Relaxed structures from a DFT study of CHOH adsorbed on Si/Ti-terminated Ti5Si3(0001)

They can include metastable forms and reference structures, such as a clean host or a free molecule. Learned potentials proposed many of the starting structures, and made any amorphous part.

A slab (CH2OSi36Ti54, net moment 3.1 μB), relaxed in rev-vdW-DF2 with the first 48 atoms held:
94
Lattice="12.894 0 0 -6.447 11.1665 0 0 0 22.5" pbc="T T F"
Si 6.447 0.807 6
Si 2.525 1.458 6
Si 10.369 1.458 6
Ti 0 1.858 6
Ti 4.838 2.793 6
Ti 8.056 2.793 6
Si 0 4.529 6
Si 3.922 5.18 6
Si 8.972 5.18 6
Ti 6.447 5.58 6
Ti -1.609 6.515 6
Ti 1.609 6.515 6
Si 6.447 8.251 6
Si -2.525 8.902 6
Si 2.525 8.902 6
Ti 0 9.303 6
Ti -4.838 10.237 6
Ti 4.838 10.237 6
Ti 4.298 0 7.276
Ti 8.596 0 7.276
Ti -2.149 3.722 7.276
Ti 2.149 3.722 7.276
Ti -4.298 7.444 7.276
Ti 4.298 7.444 7.276
Ti 1.609 0.929 8.552
Ti 11.285 0.929 8.552
Ti 6.447 1.864 8.552
Si 3.922 2.264 8.552
Si 8.972 2.264 8.552
Si 0 2.915 8.552
Ti 4.838 4.651 8.552
Ti 8.056 4.651 8.552
Ti 0 5.586 8.552
Si -2.525 5.987 8.552
Si 2.525 5.987 8.552
Si 6.447 6.637 8.552
Ti -1.609 8.373 8.552
Ti 1.609 8.373 8.552
Ti 6.447 9.308 8.552
Si -3.922 9.709 8.552
Si 3.922 9.709 8.552
Si 0 10.36 8.552
Ti 4.298 0 9.829
Ti 8.596 0 9.829
Ti -2.149 3.722 9.829
Ti 2.149 3.722 9.829
Ti -4.298 7.444 9.829
Ti 4.298 7.444 9.829
Ti -0.003 1.815 11.026
Ti -4.879 10.257 11.041
Ti 4.865 10.253 11.036
Si 6.449 0.785 11.077
Si 2.549 1.472 11.135
Si 10.339 1.472 11.11
Ti 4.865 2.808 11.089
Ti 8.03 2.811 11.085
Si 0.003 4.472 11.131
Si 3.903 5.192 11.078
Si 8.997 5.193 11.08
Ti 6.45 5.542 11.082
Ti -1.582 6.529 11.086
Ti 1.585 6.526 11.082
Si 6.446 8.213 11.136
Si -2.57 8.931 11.126
Si 2.564 8.925 11.124
Ti -0.001 9.275 11.082
Ti 4.349 0.041 12.536
Ti 8.559 0.038 12.533
Ti 2.209 3.741 12.538
Ti 10.698 3.73 12.536
Ti 4.308 7.394 12.537
Ti 8.586 7.399 12.534
Ti 11.393 0.842 13.478
Ti 6.463 1.844 13.476
Si 0.006 2.964 13.501
Ti 4.823 4.67 13.477
Ti 8.075 4.654 13.471
Ti 0 5.604 13.48
Ti -1.593 8.363 13.48
Ti 1.586 8.356 13.477
Si -3.877 9.695 13.506
Si 3.867 9.683 13.531
Ti 1.569 0.907 13.587
Ti 6.42 9.397 13.573
Si 3.973 2.291 13.7
Si 8.96 2.272 13.703
Si -2.492 6.003 13.702
Si 2.49 6.007 13.708
Si 6.45 6.602 13.686
Si 0.006 10.316 13.708
C 0.079 0.105 14.839
H 12.142 0.654 15.391
O 6.564 9.975 15.586
H -5.412 9.844 15.895

A slab (CH2OSi36Ti54, net moment 0.8 μB), relaxed in rev-vdW-DF2 with the first 48 atoms held:
94
Lattice="12.894 0 0 -6.447 11.1665 0 0 0 22.5" pbc="T T F"
Si 6.447 0.807 6
Si 2.525 1.458 6
Si 10.369 1.458 6
Ti 0 1.858 6
Ti 4.838 2.793 6
Ti 8.056 2.793 6
Si 0 4.529 6
Si 3.922 5.18 6
Si 8.972 5.18 6
Ti 6.447 5.58 6
Ti -1.609 6.515 6
Ti 1.609 6.515 6
Si 6.447 8.251 6
Si -2.525 8.902 6
Si 2.525 8.902 6
Ti 0 9.303 6
Ti -4.838 10.237 6
Ti 4.838 10.237 6
Ti 4.298 0 7.276
Ti 8.596 0 7.276
Ti -2.149 3.722 7.276
Ti 2.149 3.722 7.276
Ti -4.298 7.444 7.276
Ti 4.298 7.444 7.276
Ti 1.609 0.929 8.552
Ti 11.285 0.929 8.552
Ti 6.447 1.864 8.552
Si 3.922 2.264 8.552
Si 8.972 2.264 8.552
Si 0 2.915 8.552
Ti 4.838 4.651 8.552
Ti 8.056 4.651 8.552
Ti 0 5.586 8.552
Si -2.525 5.987 8.552
Si 2.525 5.987 8.552
Si 6.447 6.637 8.552
Ti -1.609 8.373 8.552
Ti 1.609 8.373 8.552
Ti 6.447 9.308 8.552
Si -3.922 9.709 8.552
Si 3.922 9.709 8.552
Si 0 10.36 8.552
Ti 4.298 0 9.829
Ti 8.596 0 9.829
Ti -2.149 3.722 9.829
Ti 2.149 3.722 9.829
Ti -4.298 7.444 9.829
Ti 4.298 7.444 9.829
Si 6.446 0.771 11.11
Si 2.566 1.479 11.105
Si 10.351 1.466 11.092
Ti 0.012 1.833 11.08
Ti 4.871 2.816 11.06
Ti 8.036 2.812 11.088
Si 0.005 4.502 11.081
Si 3.892 5.198 11.094
Si 9.005 5.205 11.097
Ti 6.446 5.549 11.06
Ti -1.58 6.533 11.081
Ti 1.584 6.534 11.078
Si 6.45 8.209 11.101
Si -2.555 8.918 11.087
Si 2.556 8.919 11.092
Ti 0 9.268 11.085
Ti 4.868 10.241 11.074
Ti -4.87 10.257 11.088
Ti -2.12 3.737 12.514
Ti 2.145 3.739 12.535
Ti 4.293 7.429 12.539
Ti -4.282 7.455 12.537
Ti -2.146 11.143 12.537
Ti 2.136 11.159 12.542
Ti 11.354 0.887 13.431
Ti 1.616 0.931 13.478
Ti 6.439 1.857 13.539
Ti 4.859 4.64 13.464
Ti 8.027 4.616 13.484
Ti -0.002 5.571 13.462
Ti -1.629 8.372 13.469
Ti 1.627 8.377 13.465
Ti 6.446 9.306 13.473
Si 3.935 2.268 13.615
Si 9.045 2.252 13.627
Si 6.462 6.619 13.633
Si 0.008 2.879 13.683
Si -2.503 5.996 13.669
Si 2.498 6.001 13.681
Si -3.955 9.726 13.69
Si 3.949 9.716 13.668
Si -0.005 10.302 13.678
C 7.647 3.063 14.852
H 7.904 3.964 15.483
O 6.938 2.102 15.656
H 7.547 1.378 15.915
